Relaxed structures: Fm-3m Pd(111) on Cc Cu2SiS3(010)

11 cells of Pd(111) on 2 of Cu2SiS3(010), with [21-3] along [101]; the film is strained by +4.6% and −1.2% in the plane and −1.3% along its normal. The learned potential PET-MAD placed the film on the substrate, for up to three pairs of terminations. DFT then relaxed up to 6 Å on each side of the interface, with the rest of the substrate held and the rest of the film rigid, and the same atoms of each slab alone.

The interface (Cu32Pd66S48Si16), relaxed in r2SCAN+rVV10:
162
Lattice="4.2906 5.9656 0 -8.2422 5.9656 0 0 0 48" pbc="T T F"
S 0.128 2.326 7.209
S -1.847 8.292 7.209
S -4.173 5.192 7.341
S 2.093 5.192 7.341
Cu -0.395 0.334 8.087
Si -4.512 3.282 8.056
Si 1.754 3.282 8.056
Cu -2.371 6.299 8.087
S -3.074 2.322 9.226
Cu -0.787 2.967 9.191
S -5.05 8.287 9.226
Cu -2.763 8.933 9.191
Cu -5.047 5.957 9.317
Cu 1.22 5.957 9.317
S -7.241 5.27 9.493
S -0.974 5.27 9.493
Cu -4.102 2.993 11.132
Cu -6.078 8.959 11.132
S 0.008 2.228 11.219
Si -8.145 6.096 11.182
Si -1.879 6.096 11.182
S -1.968 8.194 11.219
S -3.974 5.309 11.289
S 2.293 5.309 11.289
S -7.11 5.3 12.977
S -0.844 5.3 12.977
Cu -0.987 2.99 13.107
Si -5.024 6.106 13.075
Si 1.243 6.106 13.075
S -5.111 8.199 13.07
S 1.155 8.199 13.07
Cu -2.963 8.956 13.107
Cu -0.013 0.014 14.848
S -4.135 5.275 14.781
S 2.131 5.275 14.781
Cu -1.989 5.98 14.848
S -0.014 2.292 15.029
Cu -4.134 2.997 14.962
Cu 2.132 2.997 14.962
S -1.99 8.258 15.029
Si -0.903 3.124 16.734
S -0.99 5.216 16.739
Cu -5.108 5.973 16.703
Cu 1.159 5.973 16.703
Si -2.878 9.089 16.734
S -2.966 11.182 16.739
S -2.989 2.317 16.833
S -4.965 8.283 16.833
S 0.144 2.317 18.511
S -1.832 8.283 18.511
Cu 0.001 0.007 18.64
Si -4.036 3.124 18.609
Si 2.231 3.124 18.609
S -4.123 5.216 18.604
S 2.143 5.216 18.604
Cu -1.975 5.973 18.64
S -3.147 2.292 20.314
S -5.123 8.258 20.314
Cu -1.001 2.997 20.381
Cu -2.976 8.963 20.381
Cu -5.122 5.98 20.495
Cu 1.145 5.98 20.495
S -7.269 5.275 20.562
S -1.002 5.275 20.562
Cu -4.12 2.99 22.236
Cu 2.146 2.99 22.236
Si 0.085 0.141 22.268
S -0.002 2.234 22.273
Si -1.891 6.106 22.268
S -1.978 8.199 22.273
S -3.977 5.3 22.366
S 2.289 5.3 22.366
S -7.115 5.274 24.037
S -0.827 5.293 24.026
Si -5.04 6.107 24.13
S -5.115 8.207 24.14
S 1.179 8.202 24.125
Cu -0.968 3.01 24.187
Si 1.268 6.106 24.161
Cu -2.967 8.926 24.196
S -4.13 5.175 25.775
Cu -2.068 6.053 25.798
S 2.128 5.357 25.931
Cu -8.218 5.991 25.899
Cu 2.081 3.068 25.989
Cu 0.158 8.807 26.042
S -0.018 2.263 26.084
S -2.014 8.266 26.123
S -0.902 5.221 27.536
Cu -5.244 5.795 27.576
Cu 0.935 6.568 27.553
S -5.09 8.154 27.817
S -3.075 11.016 27.777
Si -0.394 3.177 27.968
Si -2.985 8.753 28.003
S -3.34 2.822 28.127
Pd -1.69 2.261 29.648
Pd 0.96 2.916 29.747
Pd -3.603 4.593 29.654
Pd -8.106 6.136 29.7
Pd -2.769 7.233 29.749
Pd -1.904 9.946 29.745
Pd -0.944 5.071 29.828
Pd 1.751 5.588 29.825
Pd -5.465 6.782 29.847
Pd -0.156 7.715 29.811
Pd -4.684 9.467 29.82
Pd -0.223 1.704 31.934
Pd -2.08 3.887 31.996
Pd 0.595 4.447 32.033
Pd 3.287 4.989 32.021
Pd -6.582 5.551 32.007
Pd -3.902 6.045 31.974
Pd -1.241 6.626 32.023
Pd 1.42 7.17 32.02
Pd -3.107 8.782 32.023
Pd -0.45 9.34 31.994
Pd -5.798 8.268 32.051
Pd -3.233 2.757 34.206
Pd -0.564 3.282 34.193
Pd 2.109 3.839 34.227
Pd -5.088 4.922 34.2
Pd -2.415 5.458 34.205
Pd 0.254 6.003 34.22
Pd 2.921 6.55 34.204
Pd -6.958 7.099 34.207
Pd -4.266 7.615 34.212
Pd -1.601 8.178 34.215
Pd -3.463 10.345 34.203
Pd -1.724 2.145 36.4
Pd 0.945 2.688 36.4
Pd -3.582 4.315 36.4
Pd -0.913 4.857 36.4
Pd 1.756 5.399 36.4
Pd -8.108 5.942 36.4
Pd -5.44 6.484 36.4
Pd -2.771 7.026 36.4
Pd -0.102 7.569 36.4
Pd -4.629 9.196 36.4
Pd -1.96 9.738 36.4
Pd -0.217 1.533 38.582
Pd -2.075 3.702 38.582
Pd 0.594 4.245 38.582
Pd 3.263 4.787 38.582
Pd -6.601 5.329 38.582
Pd -3.933 5.872 38.582
Pd -1.264 6.414 38.582
Pd 1.405 6.956 38.582
Pd -5.79 8.041 38.582
Pd -3.122 8.583 38.582
Pd -0.453 9.126 38.582
Pd -3.238 2.541 40.797
Pd -0.569 3.084 40.797
Pd 2.1 3.626 40.797
Pd -5.096 4.711 40.797
Pd -2.427 5.253 40.797
Pd 0.242 5.795 40.797
Pd 2.91 6.338 40.797
Pd -6.954 6.88 40.797
Pd -4.285 7.422 40.797
Pd -1.616 7.965 40.797
Pd -3.474 10.134 40.797

The strained slab of Fm-3m Pd(111) alone (Pd66), relaxed in r2SCAN+rVV10:
66
Lattice="4.2906 5.9656 0 -8.2422 5.9656 0 0 0 24" pbc="T T F"
Pd -1.709 2.367 6.506
Pd 0.959 2.909 6.506
Pd -3.568 4.535 6.506
Pd -0.901 5.081 6.506
Pd 1.77 5.621 6.506
Pd -8.094 6.162 6.505
Pd -5.426 6.704 6.507
Pd -2.757 7.248 6.506
Pd -0.086 7.79 6.506
Pd -4.615 9.417 6.505
Pd -1.946 9.959 6.508
Pd -0.207 1.741 8.721
Pd -2.063 3.912 8.722
Pd 0.604 4.453 8.722
Pd 3.272 4.995 8.72
Pd -6.592 5.539 8.723
Pd -3.922 6.08 8.722
Pd -1.253 6.624 8.723
Pd 1.415 7.165 8.722
Pd -5.779 8.25 8.722
Pd -3.111 8.792 8.723
Pd -0.442 9.335 8.723
Pd -3.227 2.755 10.909
Pd -0.559 3.297 10.909
Pd 2.11 3.839 10.909
Pd -5.085 4.925 10.909
Pd -2.417 5.467 10.909
Pd 0.253 6.008 10.909
Pd 2.921 6.551 10.908
Pd -6.943 7.094 10.909
Pd -4.274 7.637 10.909
Pd -1.605 8.179 10.909
Pd -3.463 10.349 10.91
Pd -1.72 2.147 13.099
Pd 0.948 2.689 13.099
Pd -3.578 4.316 13.099
Pd -0.909 4.858 13.099
Pd 1.759 5.401 13.099
Pd -8.105 5.943 13.099
Pd -5.436 6.485 13.099
Pd -2.767 7.028 13.099
Pd -0.098 7.57 13.099
Pd -4.625 9.197 13.099
Pd -1.956 9.739 13.099
Pd -0.213 1.534 15.28
Pd -2.071 3.704 15.28
Pd 0.598 4.246 15.28
Pd 3.267 4.788 15.28
Pd -6.598 5.331 15.28
Pd -3.929 5.873 15.28
Pd -1.26 6.415 15.28
Pd 1.409 6.958 15.28
Pd -5.787 8.042 15.28
Pd -3.118 8.585 15.28
Pd -0.449 9.127 15.28
Pd -3.234 2.542 17.495
Pd -0.566 3.085 17.495
Pd 2.103 3.627 17.495
Pd -5.092 4.712 17.495
Pd -2.423 5.254 17.495
Pd 0.245 5.796 17.495
Pd 2.914 6.339 17.495
Pd -6.95 6.881 17.495
Pd -4.281 7.423 17.495
Pd -1.612 7.966 17.495
Pd -3.47 10.135 17.495
